Relaxed point defects in GaAs (P42/mnm)

Each is one defect in a periodic cell, named by the atoms that it adds and removes. Nearby atoms may have rearranged, and its site needn't be the most stable one. Unless it was free, the lattice is the bulk crystal's, which may come from another functional.

One As vacancy (As23Ga24, charge +3), relaxed in r2SCAN:
47
Lattice="6.9204 6.9204 0 -6.9204 6.9204 0 0 0 12.0279" pbc="T T T"
Ga -2.214 2.295 0
Ga -1.757 9.301 0
As 1.204 5.603 2.042
Ga -1.274 5.715 1.993
Ga 5.647 5.7 2.032
Ga 1.256 8.11 2.023
As -1.248 8.207 2.041
As 5.622 8.186 2.008
As 1.205 12.454 2.003
Ga -5.85 7.917 2.393
Ga -2.222 2.288 4.032
Ga 2.226 4.664 4.034
As -2.234 4.765 4.001
As 4.683 4.772 4.035
As -4.63 9.116 4.033
As 2.231 9.065 4.021
Ga -2.155 9.235 4.044
Ga 2.219 11.535 4.028
As -1.21 1.321 6.011
As 1.205 5.605 6.006
Ga -1.266 5.735 6.005
Ga 5.692 5.774 6.002
Ga -5.664 8.086 6.007
Ga 1.267 8.068 6.006
As -1.203 8.207 6.008
As 1.234 12.538 6.005
Ga -2.216 2.295 7.994
Ga 2.226 4.653 7.972
As -2.238 4.773 8.012
As 4.684 4.773 7.973
As -4.622 9.104 7.984
As 2.237 9.06 7.99
Ga -2.145 9.238 7.98
Ga 2.212 11.529 7.981
Ga -5.849 7.915 9.627
As 1.208 5.599 9.964
Ga -1.272 5.73 10.015
Ga 5.641 5.701 9.978
Ga 1.273 8.106 9.993
As -1.232 8.22 9.985
As 5.626 8.189 10.016
As 1.197 12.453 10.005
As -2.225 4.763 12.015
As 4.664 4.752 12.021
Ga 2.273 5.114 12.018
As 2.226 9.063 12.024
Ga 2.239 11.554 12.015

One As vacancy (As23Ga24, charge -3), loosely relaxed in r2SCAN:
47
Lattice="6.9204 6.9204 0 -6.9204 6.9204 0 0 0 12.0279" pbc="T T T"
As 2.176 9.016 0
Ga 2.153 11.489 0.017
Ga 2.231 4.325 0.29
Ga 1.259 1.834 1.315
As -1.406 8.221 1.832
As -5.559 5.846 1.926
Ga -1.121 12.713 1.936
As -1.22 1.389 1.965
Ga -1.285 5.739 1.98
Ga 1.104 8.154 2.008
As 1.191 5.694 2.086
As 2.146 2.17 3.859
As 4.741 4.779 3.948
Ga -2.297 9.184 3.903
Ga 2.187 11.646 3.941
Ga -2.258 2.277 3.964
As -2.244 4.761 4.007
As 2.159 9.135 3.985
Ga 2.224 4.648 4.053
As -1.258 8.232 5.94
As -1.229 1.292 5.971
Ga -1.235 5.736 6.004
Ga 5.688 5.716 5.998
Ga -5.639 8.149 6.013
Ga 1.239 8.11 6.009
As 1.261 12.54 6.024
As 1.253 5.612 6.089
Ga -2.151 2.219 8.044
As -2.205 4.713 7.994
As 4.73 4.774 8.047
As 2.273 8.99 8.042
Ga -2.23 9.161 7.989
Ga 2.223 11.494 8.042
Ga 2.236 4.584 8.116
As -4.698 9.018 8.175
Ga -1.216 5.673 10.013
Ga 1.261 7.956 10.043
As -1.19 8.147 9.964
As 1.281 12.523 10.032
As -1.035 1.405 10.061
Ga 5.718 5.846 10.066
As 1.261 5.434 10.202
Ga -5.184 8.085 10.665
Ga -2.701 9.051 11.771
As -2.261 4.72 12.009
Ga 4.648 9.153 11.99
As -2.189 11.649 12.018

One As vacancy (As23Ga24, charge +1), loosely relaxed in r2SCAN:
47
Lattice="6.9204 6.9204 0 -6.9204 6.9204 0 0 0 12.0279" pbc="T T T"
Ga 2.268 4.703 -0.001
Ga 4.578 9.127 0.001
As -2.185 11.627 -0.001
Ga 1.229 1.34 1.606
As -5.637 5.717 1.943
As -1.273 1.292 1.964
Ga -1.242 5.625 1.98
As 1.242 5.561 2.007
Ga 5.733 5.737 2.038
Ga 1.212 8.076 2.007
As -1.282 8.121 2.051
As -4.747 9.088 3.887
Ga -2.237 2.255 4.004
Ga 2.241 4.631 4.031
Ga -4.676 4.716 3.966
As -2.204 4.731 4.018
As 4.724 4.741 4.006
As 2.191 9.12 3.977
Ga -2.281 9.186 4.014
As -1.263 1.269 6.009
Ga -1.217 5.733 6.007
As 1.26 5.667 6.008
Ga -5.7 8.119 5.991
As -1.278 8.207 6.009
Ga 1.221 8.163 6.002
Ga -1.209 12.627 6.009
As 1.268 12.557 6.005
Ga -2.226 2.262 8.013
Ga 2.238 4.633 7.992
Ga -4.675 4.715 8.043
As -2.201 4.739 7.998
As 4.72 4.744 8.012
As 2.204 9.117 8.036
Ga -2.281 9.187 8.005
As 2.168 2.169 8.125
Ga -1.242 5.632 10.041
As 1.241 5.56 10.018
Ga 5.725 5.736 9.988
As -1.266 8.126 9.965
Ga 1.227 8.076 10.002
As -1.279 1.292 10.058
As -5.643 5.713 10.061
Ga 1.222 1.333 10.375
As -2.25 4.684 12.022
As 2.114 9.07 12.021
Ga -1.731 9.245 12.022
Ga 2.187 11.548 12.016

One As vacancy (As23Ga24, charge -1), loosely relaxed in r2SCAN:
47
Lattice="6.9204 6.9204 0 -6.9204 6.9204 0 0 0 12.0279" pbc="T T T"
As 2.153 9.036 0.021
Ga 4.63 9.077 0.022
As -2.193 11.573 0.036
Ga -2.706 8.989 0.314
Ga -5.158 8.192 1.146
As -1.026 1.378 1.929
As -5.563 5.733 1.872
As 1.262 5.611 2.024
Ga -1.239 5.721 1.976
Ga 5.786 5.826 1.981
Ga 1.238 8.116 2.072
As -1.197 8.181 2.084
As -4.71 9.05 3.806
Ga -2.167 2.23 3.94
Ga -4.622 4.746 3.933
Ga 2.319 4.587 3.992
As -2.15 4.717 3.995
As 2.243 9.143 4.007
As -2.116 11.65 3.966
Ga -2.254 9.127 4.059
As -1.26 1.277 6.011
Ga 1.249 1.266 5.977
As 1.294 5.634 5.977
As -5.622 5.685 5.965
Ga -1.196 5.686 6.015
Ga 1.217 8.144 6.007
Ga -1.19 12.628 5.991
As -1.282 8.166 6.087
Ga 2.256 4.629 7.998
As -2.205 4.702 8.011
Ga 4.634 9.127 8.028
As -2.183 11.601 7.989
Ga 2.225 11.614 7.994
Ga -2.317 9.101 8.107
As 2.127 9.114 8.052
As 2.115 2.153 8.172
Ga -1.312 5.722 10.05
As 1.199 5.662 9.969
As 5.55 8.119 10.022
Ga -1.229 12.558 10.014
As 1.257 12.565 10.015
Ga 1.063 8.174 10.054
As -1.451 8.199 10.212
Ga 1.1 1.254 10.435
As -2.211 4.658 12.025
Ga 2.404 5.227 11.994
Ga 2.226 11.494 11.975

One As vacancy (As23Ga24, charge -2, atomic moments summing to 0.6 μB), relaxed in r2SCAN:
47
Lattice="6.9204 6.9204 0 -6.9204 6.9204 0 0 0 12.0279" pbc="T T T"
Ga 2.201 11.534 0.022
Ga 2.132 4.369 0.285
Ga 1.232 1.867 1.464
As -1.43 8.19 1.833
As -5.582 5.877 1.908
Ga -1.148 12.646 1.938
As -1.254 1.33 1.96
Ga -1.272 5.714 2.006
Ga 1.09 8.168 1.977
As 1.198 5.705 2.12
As 2.14 2.198 3.918
Ga -4.725 4.768 3.93
Ga -2.304 9.174 3.903
As -2.238 4.74 4.016
As 4.745 4.757 3.964
As 2.126 9.166 3.959
Ga 4.63 9.176 3.96
Ga 2.237 4.668 4.087
As -1.26 8.214 5.923
As -1.262 1.272 5.973
Ga -1.212 5.723 6.004
Ga -5.682 8.139 6.015
Ga 1.234 8.145 6
As 1.274 12.55 6.029
Ga -1.213 12.623 6.002
As 1.274 5.649 6.106
As -2.18 4.698 7.997
As 4.748 4.757 8.041
As 2.27 9.029 8.04
Ga -2.231 9.16 7.956
Ga 2.258 11.534 8.047
Ga -2.146 2.205 8.061
Ga 2.256 4.608 8.119
As -4.695 9.046 8.121
As -1.185 8.133 9.918
As -5.624 5.633 10.049
Ga -1.208 5.665 10.007
Ga 1.265 7.996 10.036
As -1.02 1.355 10.088
Ga 5.714 5.783 10.078
As 1.26 5.463 10.191
Ga -5.103 8.121 10.536
Ga -2.64 8.98 11.741
As -2.224 4.711 12.017
As 2.171 9.059 12.02
Ga 4.647 9.145 11.988
As -2.272 11.561 12.022

One As vacancy (As23Ga24, charge -4, atomic moments summing to 0.6 μB), relaxed in r2SCAN:
47
Lattice="6.9204 6.9204 0 -6.9204 6.9204 0 0 0 12.0279" pbc="T T T"
As 2.186 9.031 0.005
Ga 2.167 11.505 0.015
Ga 2.145 4.23 0.183
Ga 1.406 1.733 1.26
As -1.162 1.382 1.947
Ga 5.773 5.775 1.917
As -1.336 8.232 1.883
As 1.219 5.672 2.032
As -5.58 5.793 1.953
Ga -1.255 5.75 1.992
Ga 1.15 8.131 2.029
As 2.154 2.156 3.828
Ga -2.227 2.245 3.945
Ga -2.292 9.184 3.925
Ga 2.227 4.637 4.015
As -2.24 4.741 3.994
As 4.742 4.784 3.959
As 2.194 9.099 4.016
Ga 2.182 11.601 3.953
As -1.213 1.308 5.984
Ga -1.242 5.716 5.998
Ga 5.699 5.734 6
Ga 1.221 8.09 6.021
Ga -5.607 8.196 6
As -1.27 8.22 5.967
As 1.271 12.566 6.014
As 1.252 5.593 6.064
Ga -2.189 2.213 8.046
As -2.223 4.716 7.998
As 4.738 4.776 8.043
As 2.23 9.029 8.034
Ga -2.244 9.162 8.018
Ga 2.2 11.54 8.047
Ga 2.235 4.592 8.104
As -4.714 9.026 8.179
As -1.079 1.396 10.047
As -5.628 5.662 10.047
Ga -1.224 5.706 10
Ga 1.231 8.007 10.034
As -1.224 8.183 10.017
Ga 5.717 5.823 10.089
As 1.25 5.508 10.153
Ga -5.226 8.208 10.686
Ga -2.762 8.998 11.883
As -2.246 4.734 12.012
As 4.687 4.697 12.013
Ga 4.657 9.158 11.998

One Ga vacancy (As24Ga23, charge -3), loosely relaxed in r2SCAN:
47
Lattice="6.9204 6.9204 0 -6.9204 6.9204 0 0 0 12.0279" pbc="T T T"
Ga -2.206 2.268 0.005
As 2.095 2.339 0.013
As 4.471 4.913 0
As 2.226 9.078 0.008
Ga -2.354 9.351 0.005
As 1.332 5.552 1.766
Ga -5.62 8.069 1.94
Ga -1.228 12.606 1.918
As -1.21 1.271 2.01
Ga -1.117 5.734 1.989
Ga 1.228 8.011 2.004
As -1.271 8.25 1.964
As 1.259 12.505 2.002
Ga 2.164 4.721 3.893
Ga -2.212 2.258 3.995
As -2.202 4.755 3.982
As 4.69 4.78 3.988
As -4.715 9.102 3.99
As 2.219 9.066 4.004
Ga -2.23 9.206 3.993
Ga 2.239 11.55 4.001
As -1.229 1.296 6.016
As 1.251 5.608 6.004
Ga -1.227 5.713 6.005
Ga 5.671 5.719 6.012
Ga -5.656 8.129 6.02
Ga 1.238 8.096 6.02
As -1.253 8.218 6.018
As 1.248 12.542 6.008
Ga -2.209 2.258 8.041
As -2.203 4.756 8.031
As 4.686 4.781 8.036
As 2.223 9.071 8.031
Ga -2.237 9.207 8.041
Ga 2.235 11.553 8.013
Ga 2.157 4.716 8.114
As -4.724 9.096 8.053
As -1.213 1.268 10.028
Ga -1.119 5.741 10.016
Ga 1.227 8.028 10.035
As 1.253 12.503 10.017
Ga 5.685 5.684 10.105
Ga -5.623 8.068 10.111
As -1.275 8.256 10.07
As 1.327 5.571 10.232
As -2.197 4.762 12.019
Ga 2.255 11.542 12.021

One Ga vacancy (As24Ga23, charge -2, atomic moments summing to 0.6 μB), relaxed in r2SCAN:
47
Lattice="6.9204 6.9204 0 -6.9204 6.9204 0 0 0 12.0279" pbc="T T T"
As 2.148 2.224 0.021
Ga -2.222 2.265 0.001
Ga -4.646 4.656 -0.001
As 2.209 9.091 0
Ga -2.314 9.342 0.005
As 1.319 5.534 1.799
Ga -1.228 12.588 1.914
As -1.247 1.257 2.007
Ga -1.123 5.707 2.01
Ga 1.238 8.009 1.989
Ga -5.68 8.111 1.997
As -1.264 8.227 1.963
As 1.268 12.535 2.006
Ga 2.17 4.732 3.911
As 2.2 2.205 4.009
Ga -2.227 2.255 4
As -2.206 4.748 4.003
As 4.689 4.769 3.978
As 2.207 9.069 3.99
Ga -2.228 9.198 3.987
Ga 2.239 11.563 4.009
As -1.246 1.28 6.013
As 1.268 5.617 6.009
Ga -1.21 5.711 6.013
Ga 5.675 5.703 6.006
Ga -5.677 8.137 6.022
Ga 1.236 8.103 6.016
As -1.256 8.214 6.015
As 1.247 12.557 6.012
As 2.199 2.21 8.033
Ga -2.224 2.259 8.027
As -2.197 4.749 8.026
As 4.701 4.767 8.04
As 2.207 9.085 8.033
Ga -2.228 9.194 8.042
Ga 2.246 11.577 8.016
Ga 2.18 4.74 8.106
As -1.246 1.26 10.022
Ga -1.118 5.714 10.014
Ga 1.235 8.03 10.031
As 1.282 12.553 10.023
Ga -5.681 8.134 10.055
As -1.269 8.23 10.076
Ga -1.208 12.59 10.097
As 1.329 5.567 10.211
As -2.179 4.758 12.024
As 4.481 4.903 12.01

One interstitial As atom (As25Ga24, charge +1), loosely relaxed in r2SCAN:
49
Lattice="6.9204 6.9204 0 -6.9204 6.9204 0 0 0 12.0279" pbc="T T T"
Ga -2.224 2.314 0.106
As -2.685 6.815 1.727
As -1.143 8.669 1.794
Ga 1.224 7.992 1.938
As 1.196 5.538 1.998
Ga 5.609 5.787 1.965
Ga -5.598 8.052 1.963
As 1.163 12.469 1.976
As -1.18 1.336 2.056
Ga -1.135 5.14 2.358
As 2.191 8.92 3.949
Ga 2.177 11.408 3.947
Ga 2.201 4.615 4.02
As 4.654 4.857 4.004
As -4.645 9.044 3.975
Ga -2.17 9.316 3.964
Ga 4.662 8.903 4.141
As -2.292 4.417 4.279
As -1.239 8.236 5.937
As 1.212 12.453 5.932
As 1.185 5.591 6.002
Ga -1.28 5.75 6.044
Ga -5.638 8.016 5.961
Ga 1.224 8.068 6.003
As -1.189 1.207 6.136
Ga 5.67 5.682 6.055
Ga -2.197 2.375 8.028
Ga 2.164 4.589 7.974
As 4.631 4.772 8.028
As -2.302 4.852 8.047
As -4.674 9.027 7.962
As 2.253 9.099 7.955
Ga -2.202 9.214 7.97
Ga 2.145 11.575 7.982
As 1.158 5.632 9.947
Ga 1.308 8.106 9.944
Ga -1.29 5.876 9.989
Ga 5.582 5.92 9.96
Ga -5.651 8.123 9.998
As -1.17 8.339 9.973
As 1.124 12.562 9.969
As -1.199 1.489 10.052
Ga -2.194 9.543 11.823
Ga 2.085 4.644 11.94
As 4.531 5.045 11.947
As -2.383 4.983 11.991
As 2.24 9.037 12.002
As -4.653 9.113 11.977
Ga 2.06 11.515 11.951

One interstitial As atom (As25Ga24, charge +3), loosely relaxed in r2SCAN:
49
Lattice="6.9204 6.9204 0 -6.9204 6.9204 0 0 0 12.0279" pbc="T T T"
As -2.414 5.03 0.012
As -4.496 8.817 0.026
As -3.353 6.927 1.47
As -1.328 1.429 2.032
As 1.351 5.475 2.008
Ga 5.531 5.862 2.003
Ga 1.383 7.955 2.006
As -1.126 8.311 1.988
As 1.102 12.492 1.976
Ga 1.086 1.306 2.056
Ga -1.045 5.494 2.055
As 4.651 4.837 4.004
As -2.372 4.884 4.005
As -4.6 8.985 4.017
As 2.232 9.009 4.004
Ga -2.107 9.285 4.016
Ga 2.038 11.478 3.982
Ga -2.228 2.379 4.081
Ga 2.197 4.552 4.091
As -1.137 1.384 6.008
As 1.13 5.56 6.01
Ga -1.332 5.829 6.015
Ga 5.595 5.829 6.011
Ga -5.59 8.01 6.025
Ga 1.293 8.034 6.027
As -1.168 8.298 6.018
As 1.145 12.46 6.01
Ga -2.113 2.358 8.002
Ga 2.102 4.569 7.997
As -2.313 4.824 8.001
As 4.57 4.877 7.993
As -4.612 9.02 8.01
As 2.342 8.976 7.997
Ga -2.157 9.326 7.983
Ga 2.148 11.446 7.973
Ga 5.602 5.873 9.943
As -1.133 8.316 9.943
As 1.136 12.454 9.942
As -1.112 1.453 10.034
As 1.11 5.473 10.03
Ga -1.354 5.862 9.975
Ga -5.559 7.989 9.995
Ga 1.322 7.971 9.95
Ga 2.273 4.597 11.979
As 4.7 4.891 11.978
As 2.197 8.97 11.991
Ga 4.63 9.149 12.004
Ga -1.908 9.391 11.961
Ga 1.924 11.407 11.975

One interstitial As atom (As25Ga24, charge -1), loosely relaxed in r2SCAN:
49
Lattice="6.9204 6.9204 0 -6.9204 6.9204 0 0 0 12.0279" pbc="T T T"
As 2.117 2.18 0.019
Ga 1.992 4.69 0.003
As 4.556 4.745 0.016
Ga -2.288 9.182 0.021
As 2.244 9.18 0.03
As -2.734 5.889 0.181
Ga 2.134 11.595 0.16
Ga 1.107 1.182 2.024
Ga 5.539 5.677 2.043
As 1.136 5.783 2.035
As 5.55 8.139 1.991
Ga 1.26 8.239 2.06
As -1.19 8.516 2.116
As 1.067 12.539 2.117
Ga -1.386 6.038 2.159
As 2.133 2.256 3.984
As -2.257 4.753 4.015
Ga 2.13 4.757 4.006
Ga 4.643 9.19 3.982
As 4.6 4.849 4.111
As 2.177 9.158 4.094
Ga -2.306 9.316 4.095
Ga 2.195 11.637 4.079
Ga 1.22 1.323 6.043
As -1.264 1.365 6.004
Ga -1.289 5.689 6.014
Ga 5.715 5.81 6.036
Ga 1.147 8.124 6.047
As -1.329 8.166 6.008
As 1.194 5.641 6.063
As -5.659 5.763 6.058
As -2.15 11.557 7.94
Ga -2.282 2.303 8
Ga 2.327 4.676 7.997
As -2.245 4.775 8.034
As 2.164 9.212 7.971
As 2.19 2.188 8.106
Ga -4.732 4.762 8.068
Ga -2.231 9.09 8.059
Ga -0.961 5.621 9.891
As 1.501 5.852 9.922
As 5.556 8.033 9.914
Ga 1.25 8.305 10.014
Ga -1.318 12.504 10
Ga 1.114 1.142 10.061
As -1.206 8.169 10.066
As 1.149 12.497 10.113
As -1.024 4.168 11.809
Ga 4.663 9.038 11.924

One interstitial As atom (As25Ga24, charge -3), relaxed in r2SCAN:
49
Lattice="6.9204 6.9204 0 -6.9204 6.9204 0 0 0 12.0279" pbc="T T T"
Ga -4.381 4.793 0.046
Ga -2.583 9.072 0.046
As -3.497 6.949 0.945
Ga -1.426 6.031 1.941
Ga 5.537 5.565 2.042
As 1.188 5.789 2.016
Ga -5.525 7.817 1.96
As 5.735 8.031 2.016
As -1.006 8.554 2.034
Ga 1.398 8.247 2.07
As 1.025 12.177 2.058
Ga 2.151 4.652 3.94
As -2.203 4.755 3.928
As -4.716 9.073 3.938
Ga -2.125 2.252 3.957
Ga -2.218 9.207 4.021
Ga 2.22 11.506 4.038
As 4.603 4.76 4.12
As 2.343 9.044 4.142
As -1.213 1.346 6.031
As 1.221 5.563 6.016
As -5.644 5.698 6.006
Ga -1.267 5.656 5.982
Ga 5.72 5.773 6.026
As -1.271 8.14 6.004
Ga 1.207 8.054 6.046
Ga -5.647 8.181 5.998
Ga -2.31 2.311 7.995
Ga 2.307 4.62 7.991
Ga -4.733 4.767 8.046
As -2.24 4.788 8.037
As -4.686 9.065 8.047
As 2.139 9.194 7.995
As -2.139 11.562 7.981
Ga -2.192 9.071 8.051
As 1.308 5.801 9.87
As 5.592 8.055 9.877
Ga 1.13 1.254 10.043
Ga -1.154 5.697 10.037
Ga 1.213 8.249 10.049
Ga -1.216 12.523 10.023
As -5.652 5.664 10.11
As -1.274 8.205 10.125
As 1.775 2.521 11.997
As -1.839 4.438 11.996
As 4.583 4.705 12
Ga 2.112 4.91 11.964
Ga 4.799 8.948 11.985
As 2.326 9.144 12.026

One interstitial As atom (As25Ga24, charge +2, atomic moments summing to 0.6 μB), loosely relaxed in r2SCAN:
49
Lattice="6.9204 6.9204 0 -6.9204 6.9204 0 0 0 12.0279" pbc="T T T"
Ga 4.649 9.099 0.048
As -2.804 6.832 1.717
As -1.132 8.568 1.896
As 1.246 5.486 1.982
Ga 5.568 5.817 1.984
Ga 1.258 7.948 1.977
Ga -5.646 8.084 1.974
As 1.113 12.495 1.977
As -1.208 1.386 2.057
Ga -1.069 4.893 2.112
Ga 2.189 4.576 4.038
As 4.636 4.872 4.014
As -4.627 9.016 3.985
As 2.185 8.964 3.973
Ga -2.156 9.33 4.018
Ga 2.082 11.449 3.954
As -2.341 4.646 4.134
Ga 4.649 9.073 4.113
As 1.17 5.58 5.994
Ga -1.285 5.795 6.029
Ga 5.634 5.772 6.037
Ga -5.611 8.032 5.984
Ga 1.258 8.054 6.023
As -1.204 8.273 5.986
As 1.181 12.474 5.971
As -1.168 1.315 6.077
Ga -2.169 2.384 8.019
Ga 2.14 4.593 7.982
As 4.609 4.835 8.013
As -2.304 4.854 8.026
As -4.656 9.036 7.983
As 2.287 9.07 7.976
Ga -2.193 9.279 7.98
Ga 2.147 11.542 7.985
Ga 1.303 8.08 9.947
As -1.163 1.469 10.032
As 1.158 5.608 9.969
Ga -1.283 5.89 9.971
Ga 5.6 5.894 9.964
Ga -5.607 8.087 10.007
As -1.164 8.348 9.966
As 1.147 12.527 9.979
Ga 2.148 4.612 11.929
Ga -2.142 9.465 11.885
As -2.385 5 12.009
As 4.588 4.982 11.962
As 2.205 9.01 12.015
As -4.622 9.065 11.996
Ga 2.021 11.483 11.992

One interstitial As atom (As25Ga24, charge -2, atomic moments summing to 0.6 μB), relaxed in r2SCAN:
49
Lattice="6.9204 6.9204 0 -6.9204 6.9204 0 0 0 12.0279" pbc="T T T"
Ga -4.534 4.774 0.015
Ga 4.802 9.031 0.007
Ga -2.381 9.089 0.024
As 2.334 9.13 0.01
As -3.494 6.983 0.733
Ga 5.488 5.636 2.048
As 1.215 5.735 2.049
Ga -1.36 6.02 1.967
Ga -5.557 7.823 1.984
As -0.974 8.499 2.048
As 0.995 12.251 2.043
As 5.71 8.094 2.056
Ga 1.444 8.192 2.076
As -2.253 4.809 3.93
As -4.671 9.027 3.945
Ga -2.148 2.306 3.988
Ga 2.154 4.608 3.98
Ga -2.183 9.216 4.024
Ga 2.174 11.521 4.028
As 4.601 4.767 4.115
As 2.331 9.058 4.139
As -1.182 1.373 6.024
As 1.182 5.542 6.019
Ga -1.303 5.701 5.986
Ga 5.682 5.805 6.026
Ga 1.237 8.029 6.045
Ga -5.62 8.136 6.002
As -1.236 8.18 6.012
As 1.235 12.577 6.013
Ga -2.252 2.317 8
Ga 2.245 4.604 8.001
As 4.711 4.71 7.977
As -2.256 4.798 8.039
As -4.665 9.047 8.042
Ga -2.173 9.147 8.029
As 2.206 9.122 7.993
Ga 2.176 11.61 8.023
As 1.275 5.715 9.932
As 5.609 8.115 9.929
Ga 1.152 1.179 10.008
Ga 5.635 5.655 10.017
Ga -1.192 5.764 10.023
Ga 1.294 8.177 10.045
As 1.194 12.524 10.047
As -1.185 8.258 10.056
As 1.849 2.359 12.006
As -1.934 4.578 12.019
As 4.582 4.707 12.016
Ga 2.115 4.806 12.02

One interstitial As atom (As25Ga24, charge -4, atomic moments summing to 0.5 μB), relaxed in r2SCAN:
49
Lattice="6.9204 6.9204 0 -6.9204 6.9204 0 0 0 12.0279" pbc="T T T"
As 2.319 9.132 0.014
Ga -4.333 4.769 0.06
Ga -2.637 9.094 0.068
As -3.502 6.942 0.918
Ga -1.423 6.06 1.914
Ga -5.535 7.758 1.94
As 1.187 5.799 2.01
As 5.729 8.017 2.001
As -1.017 8.585 2.05
Ga 5.551 5.557 2.061
Ga 1.377 8.256 2.101
As 1.02 12.116 2.067
Ga -2.117 2.25 3.941
Ga 2.148 4.641 3.929
As -2.209 4.759 3.902
As -4.728 9.055 3.914
Ga -2.232 9.222 4.032
As 4.602 4.778 4.136
Ga 2.216 11.497 4.055
As 2.351 9.03 4.163
Ga 1.277 1.28 6.001
As -1.211 1.365 6.034
As 1.212 5.536 6.009
Ga -1.271 5.647 5.963
As -5.637 5.714 6.018
Ga 5.728 5.796 6.034
As -1.27 8.128 5.994
Ga 1.207 8.015 6.05
Ga 2.319 4.618 7.991
As -2.238 4.796 8.03
Ga -2.175 9.067 8.047
As 2.116 9.199 7.992
Ga 4.594 9.236 8.003
As -2.121 11.563 7.979
Ga -4.732 4.775 8.059
As -4.672 9.06 8.054
As 1.318 5.823 9.855
As 5.6 8.048 9.866
Ga -1.143 5.711 10.028
Ga -1.201 12.523 10.025
Ga 1.149 1.249 10.057
As -5.641 5.659 10.129
As -1.285 8.217 10.139
Ga 1.202 8.268 10.057
Ga 2.124 4.925 11.948
As 1.689 2.56 12.001
As -1.774 4.42 11.973
As 4.591 4.724 12.007
Ga 4.795 8.943 11.967

One interstitial Ga atom (As24Ga25, charge +3), loosely relaxed in r2SCAN:
49
Lattice="6.9204 6.9204 0 -6.9204 6.9204 0 0 0 12.0279" pbc="T T T"
Ga -2.419 7.525 0.014
As 2.271 8.915 0.003
Ga 4.708 8.93 0.006
As -1.084 8.51 1.903
Ga -1.173 5.202 2.038
As 1.227 5.405 1.971
Ga 1.325 7.895 2.012
Ga -5.58 8 2.028
As 1.112 12.445 1.993
As -1.106 1.512 2.077
Ga 5.581 5.958 2.106
Ga 2.133 4.498 4.048
As 4.582 4.856 4.013
As -4.586 8.953 4.021
As 2.286 8.953 3.985
Ga -2.138 9.302 4.014
Ga 2.053 11.424 3.979
Ga -2.175 2.381 4.091
As -2.387 4.869 4.063
As -1.121 1.366 6.02
As 1.145 5.538 5.999
Ga 5.585 5.81 6.004
Ga -1.292 5.867 6.002
Ga -5.567 7.954 6.014
Ga 1.334 8.015 6.014
As -1.124 8.327 6.016
As 1.128 12.407 6.002
Ga 2.137 4.5 7.949
As -2.378 4.876 7.946
Ga -2.169 2.387 7.953
As 4.587 4.852 7.998
As -4.587 8.954 8.004
As 2.294 8.961 8.036
Ga -2.138 9.299 8.025
Ga 2.06 11.431 8.02
Ga 5.578 5.964 9.9
As -1.105 1.512 9.959
Ga -1.166 5.281 9.959
As 1.242 5.418 10.029
Ga 1.341 7.907 10.014
Ga -5.579 7.998 9.999
As 1.109 12.443 10.008
As -1.081 8.492 10.126
Ga 2.271 4.393 12.014
As -2.446 5.003 12.009
As 4.574 5.249 12.017
As -4.543 8.811 12.025
Ga -1.224 10.061 12.026
Ga 2.011 11.412 12.012

One interstitial Ga atom (As24Ga25, charge +1), relaxed in r2SCAN:
49
Lattice="6.9204 6.9204 0 -6.9204 6.9204 0 0 0 12.0279" pbc="T T T"
As 2.202 2.228 0.002
Ga -3.456 6.918 1.143
Ga 1.077 1.283 2.025
Ga -1.079 5.631 2.018
As 1.347 5.635 2.027
Ga 5.596 5.738 2.023
Ga 1.314 8.108 2.036
As -1.171 8.221 1.994
As 5.572 8.208 2.043
As 1.16 12.538 1.973
Ga 2.246 4.611 4.034
As 4.71 4.722 4.025
As -2.238 4.787 3.998
As -4.692 9.053 4.006
As 2.201 9.124 4.035
Ga -2.194 9.162 4.013
Ga 2.183 11.604 3.995
Ga -2.255 2.309 4.052
As -1.242 1.295 6.009
As 1.235 5.619 5.997
Ga -1.242 5.727 6.015
Ga 5.681 5.729 6.012
Ga -5.684 8.111 6.025
Ga 1.234 8.107 6.023
As -1.238 8.199 6.027
As 1.233 12.561 6.016
Ga -2.224 2.275 8.008
Ga 2.215 4.643 7.996
As -2.23 4.751 8.01
As 4.696 4.751 8.008
As -4.695 9.087 8.017
As 2.216 9.091 8.013
Ga -2.224 9.192 8.016
Ga 2.222 11.57 8
As -1.213 1.296 9.989
As 1.207 5.631 9.976
Ga -1.262 5.727 10.013
Ga 5.703 5.755 9.97
Ga -5.663 8.117 10.026
Ga 1.21 8.091 9.982
As -1.265 8.219 10.031
As 1.258 12.545 10.015
As -2.203 4.691 12.02
Ga 2.221 4.736 11.981
As 4.685 4.853 11.992
As 2.23 8.987 12.002
Ga 4.694 9.103 12.001
Ga -2.159 9.324 12.015
Ga 2.157 11.438 11.994

One interstitial Ga atom (As24Ga25, charge +2, atomic moments summing to 0.6 μB), relaxed in r2SCAN:
49
Lattice="6.9204 6.9204 0 -6.9204 6.9204 0 0 0 12.0279" pbc="T T T"
Ga -3.46 6.922 1.087
As -1.343 1.352 2.028
Ga 1.079 1.392 2.046
Ga -1.088 5.525 2.04
As 1.335 5.568 2.018
As -5.653 5.68 1.992
Ga 5.642 5.804 2.021
Ga 1.269 8.038 2.027
As -1.278 8.167 2.004
As 4.736 4.74 4.003
As -2.231 4.76 4.039
As -4.701 9.082 4.044
As 2.174 9.105 4.007
Ga -2.215 9.182 4.029
Ga 2.204 11.584 4.013
Ga -2.267 2.291 4.073
Ga 2.257 4.631 4.06
As -1.249 1.276 6.018
As 1.238 5.641 6.007
Ga -1.233 5.741 6.029
Ga 5.679 5.72 6.017
Ga -5.699 8.097 6.032
Ga 1.235 8.12 6.024
As -1.237 8.214 6.026
As 1.231 12.545 6.015
Ga -2.211 2.271 8.012
Ga 2.204 4.648 7.998
As -2.22 4.747 8.009
As 4.677 4.76 8.009
As -4.707 9.092 8.009
As 2.236 9.08 8.014
Ga -2.238 9.209 8.002
Ga 2.231 11.553 7.989
As -1.219 1.322 10.019
As 1.221 5.598 10.01
Ga -1.255 5.738 9.998
Ga 5.696 5.764 9.959
Ga -5.664 8.101 10.002
Ga 1.221 8.078 9.971
As -1.248 8.219 9.99
As 1.243 12.541 9.981
Ga 2.289 4.706 11.992
As -2.252 4.768 12.01
As 4.75 4.847 12.008
As 2.168 8.996 12.016
As -4.669 9.069 12.016
Ga 4.629 9.132 12
Ga -2.076 9.324 11.984
Ga 2.078 11.442 11.976
